Relaxed structures from a DFT study of CHCHC adsorbed on Co/Si-terminated CoSi(100) precovered with 16.2 Si per nm²

They can include metastable forms and reference structures, such as a clean host or a free molecule. Learned potentials proposed many of the starting structures, and made any amorphous part.

A slab (C3Co48H2Si67), relaxed in rev-vdW-DF2 with the first 48 atoms held:
120
Lattice="12.4992 0 0 -3.1248 9.3744 0 0 0 27.5" pbc="T T F"
Co 0 2.219 6
Co 6.25 2.219 6
Co 3.125 5.344 6
Co 9.374 5.344 6
Co 0 8.469 6
Co 6.25 8.469 6
Si 0.983 0 6.055
Si 7.232 0 6.055
Si 4.107 3.125 6.055
Si 10.357 3.125 6.055
Si 0.983 6.25 6.055
Si 7.232 6.25 6.055
Si 4.687 0.58 6.874
Si 10.937 0.58 6.874
Co 2.468 1.562 6.929
Co 8.718 1.562 6.929
Si 1.562 3.704 6.874
Si 7.812 3.704 6.874
Co -0.657 4.687 6.929
Co 5.593 4.687 6.929
Si -1.562 6.829 6.874
Si 4.687 6.829 6.874
Co 2.468 7.812 6.929
Co 8.718 7.812 6.929
Co 4.687 2.468 8.21
Co 10.937 2.468 8.21
Co 1.562 5.593 8.21
Co 7.812 5.593 8.21
Co -1.562 8.718 8.21
Co 4.687 8.718 8.21
Si 0.58 1.562 8.264
Si 6.829 1.562 8.264
Si 3.704 4.687 8.264
Si 9.954 4.687 8.264
Si 0.58 7.812 8.264
Si 6.829 7.812 8.264
Co 5.344 0 9.138
Co 11.594 0 9.138
Si 3.125 0.983 9.084
Si 9.374 0.983 9.084
Co 2.219 3.125 9.138
Co 8.469 3.125 9.138
Si 0 4.107 9.084
Si 6.25 4.107 9.084
Co -0.906 6.25 9.138
Co 5.344 6.25 9.138
Si 3.125 7.232 9.084
Si 9.374 7.232 9.084
Co 0.027 2.233 10.429
Co 6.242 2.208 10.435
Co 3.114 5.327 10.431
Co 9.397 5.348 10.42
Co 0.002 8.472 10.45
Co 6.247 8.453 10.408
Si 0.996 0.013 10.504
Si 7.22 0 10.465
Si 4.099 3.111 10.496
Si 10.371 3.146 10.459
Si 0.971 6.24 10.516
Si 7.242 6.253 10.458
Si 4.692 0.565 11.337
Si 10.952 0.552 11.258
Co 8.717 1.563 11.3
Si 1.572 3.714 11.344
Si 7.829 3.714 11.262
Co 5.605 4.669 11.329
Si 4.699 6.787 11.275
Si -1.548 6.853 11.306
Co 8.738 7.814 11.317
Co 2.476 1.575 11.397
Co -0.633 4.694 11.374
Co 2.437 7.794 11.369
Co 10.963 2.404 12.561
Co 7.836 5.601 12.596
Co 4.695 8.64 12.575
Si 6.86 1.588 12.739
Co 4.699 2.441 12.692
Si 3.745 4.672 12.716
Si 9.972 4.679 12.733
Si 6.838 7.792 12.718
Co -1.559 8.763 12.732
Si 0.584 1.614 12.774
Co 1.567 5.545 12.777
Si 0.582 7.807 12.863
Si 9.335 0.788 13.366
Si 6.329 3.998 13.45
Si 3.147 7.119 13.434
Si 9.384 7.146 13.449
Co 8.528 3.11 13.495
Si 3.137 0.924 13.594
Si -0.082 4.048 13.641
Co -0.99 6.21 13.558
Co 5.395 6.159 13.593
Co 2.347 9.325 13.62
Co 8.415 9.306 13.55
Co 2.235 3.146 13.697
Si 10.43 2.369 14.751
Si 7.483 6.101 14.927
Si 4.374 8.981 14.857
Si 4.52 2.898 15
Si -2.233 9.369 15.021
Si 2.128 5.439 15.141
Si 1.006 2.309 15.485
Si 0.263 6.781 15.476
Si 0.804 9.099 15.513
C -0.641 3.251 15.599
Si 4.153 6.717 15.611
Si 8.487 3.868 15.678
Si -2.003 6.324 15.695
Si 7.939 8.359 15.688
Si 5.612 4.914 15.843
Si 5.756 1.079 15.89
Si 9.35 0.676 16.044
Si 2.724 3.539 16.419
C 10.049 4.627 16.629
C -1.118 4.047 16.661
Si 7.606 2.056 17.137
Si -2.512 8.205 17.051
H -0.47 4.293 17.515
H 9.725 5.012 17.611

A slab (C3Co48H2Si67), relaxed in rev-vdW-DF2 with the first 48 atoms held:
120
Lattice="12.4992 0 0 -3.1248 9.3744 0 0 0 27.5" pbc="T T F"
Co 0 2.219 6
Co 6.25 2.219 6
Co 3.125 5.344 6
Co 9.374 5.344 6
Co 0 8.469 6
Co 6.25 8.469 6
Si 0.983 0 6.055
Si 7.232 0 6.055
Si 4.107 3.125 6.055
Si 10.357 3.125 6.055
Si 0.983 6.25 6.055
Si 7.232 6.25 6.055
Si 4.687 0.58 6.874
Si 10.937 0.58 6.874
Co 2.468 1.562 6.929
Co 8.718 1.562 6.929
Si 1.562 3.704 6.874
Si 7.812 3.704 6.874
Co -0.657 4.687 6.929
Co 5.593 4.687 6.929
Si -1.562 6.829 6.874
Si 4.687 6.829 6.874
Co 2.468 7.812 6.929
Co 8.718 7.812 6.929
Co 4.687 2.468 8.21
Co 10.937 2.468 8.21
Co 1.562 5.593 8.21
Co 7.812 5.593 8.21
Co -1.562 8.718 8.21
Co 4.687 8.718 8.21
Si 0.58 1.562 8.264
Si 6.829 1.562 8.264
Si 3.704 4.687 8.264
Si 9.954 4.687 8.264
Si 0.58 7.812 8.264
Si 6.829 7.812 8.264
Co 5.344 0 9.138
Co 11.594 0 9.138
Si 3.125 0.983 9.084
Si 9.374 0.983 9.084
Co 2.219 3.125 9.138
Co 8.469 3.125 9.138
Si 0 4.107 9.084
Si 6.25 4.107 9.084
Co -0.906 6.25 9.138
Co 5.344 6.25 9.138
Si 3.125 7.232 9.084
Si 9.374 7.232 9.084
Co 0.02 2.222 10.442
Co 6.236 2.209 10.425
Co 3.121 5.327 10.424
Co 9.371 5.334 10.442
Co -0.004 8.455 10.439
Co 6.251 8.466 10.418
Si 0.989 0.001 10.493
Si 7.233 0.012 10.461
Si 4.106 3.121 10.48
Si 10.365 3.132 10.466
Si 0.982 6.237 10.487
Si 7.24 6.249 10.505
Si 4.688 0.563 11.295
Si 10.942 0.576 11.271
Co 8.723 1.57 11.335
Si 1.574 3.695 11.326
Si 7.804 3.724 11.281
Co 5.626 4.676 11.316
Si -1.57 6.842 11.297
Si 4.693 6.832 11.256
Co 2.466 7.805 11.347
Co 2.482 1.562 11.364
Co -0.625 4.685 11.351
Co 8.736 7.815 11.357
Co 10.966 2.422 12.611
Co 4.703 8.72 12.624
Si 6.814 1.562 12.676
Co 4.693 2.435 12.674
Si 9.977 4.619 12.703
Si 3.75 4.677 12.671
Co 1.587 5.539 12.703
Co 7.855 5.594 12.748
Si 0.592 7.752 12.748
Si 6.841 7.862 12.717
Co -1.526 8.731 12.735
Si 0.623 1.555 12.761
Co 5.34 6.237 13.445
Si 3.155 7.102 13.436
Si 3.181 0.889 13.49
Si 9.36 0.934 13.506
Co 8.393 3.063 13.529
Si 6.238 4.033 13.524
Co -0.947 6.182 13.495
Si 9.416 7.232 13.531
Co 11.513 0.008 13.57
Si -0.041 4.056 13.568
Co 2.236 9.269 13.629
Co 2.291 3.146 13.727
Si 4.359 8.98 14.82
Si 11.465 2.118 14.884
Si 4.467 2.914 14.991
Si 8.703 4.709 15.027
Si 6.984 6.34 15.012
Si 2.255 5.097 15.109
Si -1.393 9.04 15.159
Si 1.237 1.911 15.423
Si 0.325 6.313 15.407
Si 0.973 8.596 15.47
Si 4.401 6.114 15.553
Si -2.009 6.162 15.648
Si 5.838 1.141 15.653
Si 8.068 8.364 15.666
Si 7.879 2.452 15.772
Si 9.72 0.904 15.974
C 4.043 7.803 16.247
Si 6.006 4.397 16.268
Si 2.692 3.284 16.561
Si -2.504 8.034 17.045
C 2.144 9.274 16.962
C 3.033 8.111 17.124
H 4.702 0.217 17.847
H 2.736 7.373 17.886

A slab (C3Co48H2Si67), relaxed in rev-vdW-DF2 with the first 48 atoms held:
120
Lattice="12.4992 0 0 -3.1248 9.3744 0 0 0 27.5" pbc="T T F"
Co 0 2.219 6
Co 6.25 2.219 6
Co 3.125 5.344 6
Co 9.374 5.344 6
Co 0 8.469 6
Co 6.25 8.469 6
Si 0.983 0 6.055
Si 7.232 0 6.055
Si 4.107 3.125 6.055
Si 10.357 3.125 6.055
Si 0.983 6.25 6.055
Si 7.232 6.25 6.055
Si 4.687 0.58 6.874
Si 10.937 0.58 6.874
Co 2.468 1.562 6.929
Co 8.718 1.562 6.929
Si 1.562 3.704 6.874
Si 7.812 3.704 6.874
Co -0.657 4.687 6.929
Co 5.593 4.687 6.929
Si -1.562 6.829 6.874
Si 4.687 6.829 6.874
Co 2.468 7.812 6.929
Co 8.718 7.812 6.929
Co 4.687 2.468 8.21
Co 10.937 2.468 8.21
Co 1.562 5.593 8.21
Co 7.812 5.593 8.21
Co -1.562 8.718 8.21
Co 4.687 8.718 8.21
Si 0.58 1.562 8.264
Si 6.829 1.562 8.264
Si 3.704 4.687 8.264
Si 9.954 4.687 8.264
Si 0.58 7.812 8.264
Si 6.829 7.812 8.264
Co 5.344 0 9.138
Co 11.594 0 9.138
Si 3.125 0.983 9.084
Si 9.374 0.983 9.084
Co 2.219 3.125 9.138
Co 8.469 3.125 9.138
Si 0 4.107 9.084
Si 6.25 4.107 9.084
Co -0.906 6.25 9.138
Co 5.344 6.25 9.138
Si 3.125 7.232 9.084
Si 9.374 7.232 9.084
Co 6.238 2.203 10.425
Co 3.127 5.324 10.418
Co 9.378 5.342 10.434
Co -0.013 8.452 10.44
Co 6.27 8.466 10.425
Si 0.984 0.005 10.503
Si 7.241 0.005 10.453
Co 0.004 2.215 10.454
Si 4.107 3.116 10.475
Si 10.363 3.123 10.491
Si 0.977 6.245 10.47
Si 7.25 6.267 10.482
Si 4.685 0.565 11.282
Si 10.945 0.596 11.313
Co 8.734 1.567 11.337
Si 1.579 3.691 11.297
Si 7.811 3.711 11.265
Co -0.658 4.696 11.346
Co 5.619 4.682 11.316
Si -1.571 6.846 11.312
Si 4.712 6.808 11.269
Co 2.466 7.801 11.32
Co 2.473 1.56 11.369
Co 8.742 7.846 11.38
Co 1.607 5.556 12.639
Co 4.724 8.682 12.583
Si 6.813 1.529 12.69
Co 4.676 2.44 12.672
Co 10.983 2.452 12.728
Si 3.75 4.668 12.68
Co 7.832 5.592 12.652
Si 6.845 7.838 12.729
Si 0.61 1.564 12.792
Si 9.933 4.631 12.756
Si 0.582 7.755 12.76
Co -1.557 8.742 12.765
Si 6.257 3.994 13.438
Si 0.026 4.081 13.448
Si 3.129 7.104 13.388
Si 3.208 0.897 13.486
Si 9.325 0.915 13.494
Co 8.37 3.028 13.515
Si 9.402 7.186 13.534
Co 2.265 9.281 13.544
Co -0.955 6.162 13.552
Co 5.357 6.183 13.574
Co 11.462 0.005 13.703
Co 2.227 3.177 13.712
Si 4.342 8.718 14.836
Si 7.282 6.167 14.9
Si 4.533 2.898 15
Si 11.421 2.543 15.112
Si 2.056 5.244 15.068
Si -1.502 9.231 15.068
Si 8.652 4.323 15.366
Si -1.606 4.929 15.446
Si 1.165 2.071 15.491
Si 0.258 6.65 15.465
Si 1.01 8.907 15.475
Si 5.897 1.049 15.649
Si 3.997 6.525 15.602
Si 8.112 2.086 15.721
Si 8.188 8.111 15.708
Si 10.101 0.743 15.857
Si 5.582 4.876 15.936
Si 2.724 3.45 16.479
C -1.076 6.198 16.731
Si -2.234 7.756 16.745
C -1.02 6.415 18.209
C -1.711 7.545 18.521
H -0.46 5.771 18.9
H -1.831 8.008 19.498

A slab (C3Co48H2Si67), relaxed in rev-vdW-DF2 with the first 48 atoms held:
120
Lattice="12.4992 0 0 -3.1248 9.3744 0 0 0 27.5" pbc="T T F"
Co 0 2.219 6
Co 6.25 2.219 6
Co 3.125 5.344 6
Co 9.374 5.344 6
Co 0 8.469 6
Co 6.25 8.469 6
Si 0.983 0 6.055
Si 7.232 0 6.055
Si 4.107 3.125 6.055
Si 10.357 3.125 6.055
Si 0.983 6.25 6.055
Si 7.232 6.25 6.055
Si 4.687 0.58 6.874
Si 10.937 0.58 6.874
Co 2.468 1.562 6.929
Co 8.718 1.562 6.929
Si 1.562 3.704 6.874
Si 7.812 3.704 6.874
Co -0.657 4.687 6.929
Co 5.593 4.687 6.929
Si -1.562 6.829 6.874
Si 4.687 6.829 6.874
Co 2.468 7.812 6.929
Co 8.718 7.812 6.929
Co 4.687 2.468 8.21
Co 10.937 2.468 8.21
Co 1.562 5.593 8.21
Co 7.812 5.593 8.21
Co -1.562 8.718 8.21
Co 4.687 8.718 8.21
Si 0.58 1.562 8.264
Si 6.829 1.562 8.264
Si 3.704 4.687 8.264
Si 9.954 4.687 8.264
Si 0.58 7.812 8.264
Si 6.829 7.812 8.264
Co 5.344 0 9.138
Co 11.594 0 9.138
Si 3.125 0.983 9.084
Si 9.374 0.983 9.084
Co 2.219 3.125 9.138
Co 8.469 3.125 9.138
Si 0 4.107 9.084
Si 6.25 4.107 9.084
Co -0.906 6.25 9.138
Co 5.344 6.25 9.138
Si 3.125 7.232 9.084
Si 9.374 7.232 9.084
Co 0.009 2.222 10.435
Co 6.247 2.201 10.428
Co 3.12 5.343 10.43
Co 9.384 5.336 10.413
Co 0.008 8.459 10.439
Co 6.24 8.462 10.439
Si 0.987 0 10.476
Si 7.232 0.007 10.492
Si 4.111 3.122 10.48
Si 10.361 3.118 10.486
Si 0.983 6.245 10.497
Si 7.233 6.262 10.461
Si 4.694 0.572 11.311
Si 10.942 0.571 11.288
Co 2.482 1.576 11.345
Co 8.738 1.567 11.348
Si 1.579 3.71 11.313
Si 7.819 3.699 11.263
Co 5.6 4.685 11.326
Si -1.558 6.823 11.276
Si 4.702 6.836 11.299
Co 8.719 7.809 11.318
Co -0.638 4.668 11.35
Co 2.465 7.808 11.382
Co 7.822 5.588 12.581
Si 0.61 1.554 12.703
Si 6.83 1.556 12.74
Co 10.966 2.395 12.692
Co 4.681 2.454 12.676
Si 9.944 4.634 12.744
Si 3.735 4.682 12.691
Co 1.604 5.551 12.732
Co -1.556 8.714 12.65
Co 4.686 8.743 12.701
Si 0.578 7.763 12.808
Si 6.832 7.864 12.77
Si 6.302 3.987 13.438
Si 9.421 7.114 13.42
Si 3.124 0.899 13.486
Co 8.448 3.087 13.502
Si 0 4.016 13.495
Co -0.936 6.13 13.483
Si 3.155 7.15 13.466
Co 8.515 9.296 13.543
Si 9.392 0.915 13.559
Co 5.368 6.178 13.555
Co 2.242 9.299 13.63
Co 2.218 3.129 13.722
Si 7.368 6.239 14.792
Si 4.247 3.015 15.01
Si 4.44 9.176 15.037
Si -1.948 9.254 14.999
Si 11.122 2.213 15.091
Si 2.204 5.443 15.137
Si 0.197 6.521 15.438
Si 0.625 8.82 15.411
Si 0.969 2.188 15.466
Si 9.581 3.926 15.488
Si 10.379 6.155 15.55
Si 7.479 3.011 15.612
Si 4.294 6.766 15.608
Si 5.256 1.071 15.713
Si 8.168 8.266 15.665
Si 5.727 4.784 15.788
Si 9.779 0.518 16.148
C 7.006 1.253 16.296
Si 2.514 3.569 16.531
Si -2.376 8.02 17.024
C 7.567 1.041 17.654
C 8.885 0.768 17.77
H 6.902 1.113 18.524
H 9.355 0.604 18.744

A slab (C3Co48H2Si67), relaxed in rev-vdW-DF2 with the first 48 atoms held:
120
Lattice="12.4992 0 0 -3.1248 9.3744 0 0 0 27.5" pbc="T T F"
Co 0 2.219 6
Co 6.25 2.219 6
Co 3.125 5.344 6
Co 9.374 5.344 6
Co 0 8.469 6
Co 6.25 8.469 6
Si 0.983 0 6.055
Si 7.232 0 6.055
Si 4.107 3.125 6.055
Si 10.357 3.125 6.055
Si 0.983 6.25 6.055
Si 7.232 6.25 6.055
Si 4.687 0.58 6.874
Si 10.937 0.58 6.874
Co 2.468 1.562 6.929
Co 8.718 1.562 6.929
Si 1.562 3.704 6.874
Si 7.812 3.704 6.874
Co -0.657 4.687 6.929
Co 5.593 4.687 6.929
Si -1.562 6.829 6.874
Si 4.687 6.829 6.874
Co 2.468 7.812 6.929
Co 8.718 7.812 6.929
Co 4.687 2.468 8.21
Co 10.937 2.468 8.21
Co 1.562 5.593 8.21
Co 7.812 5.593 8.21
Co -1.562 8.718 8.21
Co 4.687 8.718 8.21
Si 0.58 1.562 8.264
Si 6.829 1.562 8.264
Si 3.704 4.687 8.264
Si 9.954 4.687 8.264
Si 0.58 7.812 8.264
Si 6.829 7.812 8.264
Co 5.344 0 9.138
Co 11.594 0 9.138
Si 3.125 0.983 9.084
Si 9.374 0.983 9.084
Co 2.219 3.125 9.138
Co 8.469 3.125 9.138
Si 0 4.107 9.084
Si 6.25 4.107 9.084
Co -0.906 6.25 9.138
Co 5.344 6.25 9.138
Si 3.125 7.232 9.084
Si 9.374 7.232 9.084
Co 0.01 2.219 10.445
Co 6.243 2.209 10.426
Co 3.123 5.331 10.422
Co 9.375 5.331 10.44
Co 0 8.456 10.442
Co 6.253 8.466 10.426
Si 0.989 0.002 10.48
Si 7.236 0.015 10.469
Si 4.108 3.124 10.472
Si 10.361 3.119 10.468
Si 0.984 6.245 10.487
Si 7.238 6.249 10.502
Si 4.689 0.564 11.299
Si 10.944 0.573 11.284
Si 1.581 3.707 11.309
Si 7.807 3.721 11.282
Co -0.63 4.681 11.34
Co 5.621 4.678 11.317
Si -1.56 6.839 11.284
Si 4.697 6.833 11.267
Co 2.468 7.808 11.346
Co 2.479 1.569 11.35
Co 8.734 1.571 11.355
Co 8.721 7.818 11.361
Co 4.705 8.729 12.628
Si 0.625 1.572 12.722
Si 6.803 1.577 12.692
Co 4.669 2.437 12.655
Co 10.96 2.405 12.669
Si 9.973 4.601 12.695
Si 3.737 4.677 12.678
Co 1.596 5.549 12.704
Co 7.859 5.598 12.728
Co -1.54 8.745 12.686
Si 0.603 7.777 12.78
Si 6.838 7.855 12.754
Si 3.159 7.142 13.435
Si 3.154 0.893 13.506
Si 9.357 0.884 13.532
Co 8.375 3.072 13.531
Si -0.03 4.027 13.503
Si 6.226 4.01 13.499
Co -0.912 6.162 13.47
Co 5.342 6.203 13.463
Si 9.451 7.176 13.47
Co 2.262 9.294 13.623
Co 8.463 9.348 13.64
Co 2.226 3.167 13.757
Si 11.3 1.983 14.903
Si 4.388 2.839 14.948
Si 4.292 9.148 14.854
Si 8.796 4.715 15.019
Si 7.085 6.341 14.979
Si -1.885 9.229 15.001
Si 2.147 5.232 15.11
Si 0.304 6.585 15.363
Si 1.089 2.127 15.518
Si 4.24 6.26 15.508
Si 0.789 8.935 15.46
Si -2.002 6.252 15.592
Si 8.061 8.368 15.787
Si 5.654 1.063 15.917
Si 7.543 2.756 15.857
Si 9.333 1.303 16.019
Si 5.817 4.546 16.035
C 4.659 7.914 16.213
Si 2.671 3.431 16.573
Si -2.414 8.088 17.036
C 6.683 9.149 17.013
C 5.652 8.103 17.13
H 5.816 7.345 17.911
H 10.34 0.002 17.951

A slab (Co48Si67), relaxed in rev-vdW-DF2 with the first 48 atoms held:
115
Lattice="12.4992 0 0 -3.1248 9.3744 0 0 0 27.5" pbc="T T F"
Co 0 2.219 6
Co 6.25 2.219 6
Co 3.125 5.344 6
Co 9.374 5.344 6
Co 0 8.469 6
Co 6.25 8.469 6
Si 0.983 0 6.055
Si 7.232 0 6.055
Si 4.107 3.125 6.055
Si 10.357 3.125 6.055
Si 0.983 6.25 6.055
Si 7.232 6.25 6.055
Si 4.687 0.58 6.874
Si 10.937 0.58 6.874
Co 2.468 1.562 6.929
Co 8.718 1.562 6.929
Si 1.562 3.704 6.874
Si 7.812 3.704 6.874
Co -0.657 4.687 6.929
Co 5.593 4.687 6.929
Si -1.562 6.829 6.874
Si 4.687 6.829 6.874
Co 2.468 7.812 6.929
Co 8.718 7.812 6.929
Co 4.687 2.468 8.21
Co 10.937 2.468 8.21
Co 1.562 5.593 8.21
Co 7.812 5.593 8.21
Co -1.562 8.718 8.21
Co 4.687 8.718 8.21
Si 0.58 1.562 8.264
Si 6.829 1.562 8.264
Si 3.704 4.687 8.264
Si 9.954 4.687 8.264
Si 0.58 7.812 8.264
Si 6.829 7.812 8.264
Co 5.344 0 9.138
Co 11.594 0 9.138
Si 3.125 0.983 9.084
Si 9.374 0.983 9.084
Co 2.219 3.125 9.138
Co 8.469 3.125 9.138
Si 0 4.107 9.084
Si 6.25 4.107 9.084
Co -0.906 6.25 9.138
Co 5.344 6.25 9.138
Si 3.125 7.232 9.084
Si 9.374 7.232 9.084
Co 0.018 2.224 10.441
Co 6.236 2.208 10.424
Co 3.125 5.323 10.432
Co 9.384 5.347 10.43
Co -0.001 8.461 10.44
Co 6.258 8.462 10.421
Si 0.991 0.008 10.498
Si 7.234 0.004 10.456
Si 4.104 3.115 10.486
Si 10.367 3.139 10.469
Si 0.981 6.234 10.488
Si 7.246 6.267 10.479
Si 4.694 0.564 11.294
Si 10.936 0.582 11.281
Co 8.713 1.572 11.313
Si 1.57 3.691 11.331
Si 7.812 3.721 11.264
Co 5.612 4.681 11.325
Si 4.715 6.806 11.279
Si -1.569 6.852 11.294
Co 2.472 7.793 11.336
Co 2.48 1.56 11.379
Co -0.641 4.689 11.354
Co 8.733 7.844 11.363
Co 10.963 2.423 12.609
Co 7.838 5.612 12.634
Co 4.716 8.683 12.597
Si 6.832 1.541 12.704
Co 4.703 2.427 12.689
Si 3.759 4.66 12.703
Co 1.593 5.547 12.7
Si 6.844 7.838 12.733
Co -1.531 8.736 12.737
Si 0.605 1.552 12.786
Si 9.956 4.645 12.752
Si 0.603 7.762 12.772
Si 9.317 0.947 13.449
Si 3.154 7.105 13.41
Si 3.199 0.882 13.505
Co 8.412 3.08 13.508
Si 6.282 4.001 13.451
Si -0.042 4.074 13.548
Co -0.948 6.199 13.482
Si 9.414 7.214 13.516
Co 2.279 9.272 13.546
Co 5.391 6.176 13.598
Co 11.445 0.051 13.666
Co 2.263 3.128 13.685
Si 11.469 2.245 14.936
Si 4.467 8.708 14.884
Si 4.62 2.798 15.036
Si 7.398 6.132 14.954
Si 2.194 5.06 15.088
Si -1.385 9.044 15.15
Si 8.964 4.367 15.345
Si 1.24 1.908 15.412
Si 0.38 6.394 15.384
Si 1.047 8.703 15.458
Si -1.907 6.081 15.639
Si 4.023 6.5 15.625
Si 5.917 0.915 15.722
Si 8.124 2.209 15.726
Si 8.279 8.17 15.702
Si 9.902 0.607 15.822
Si 5.635 4.862 15.891
Si 2.768 3.263 16.482
Si -2.307 7.945 17.083
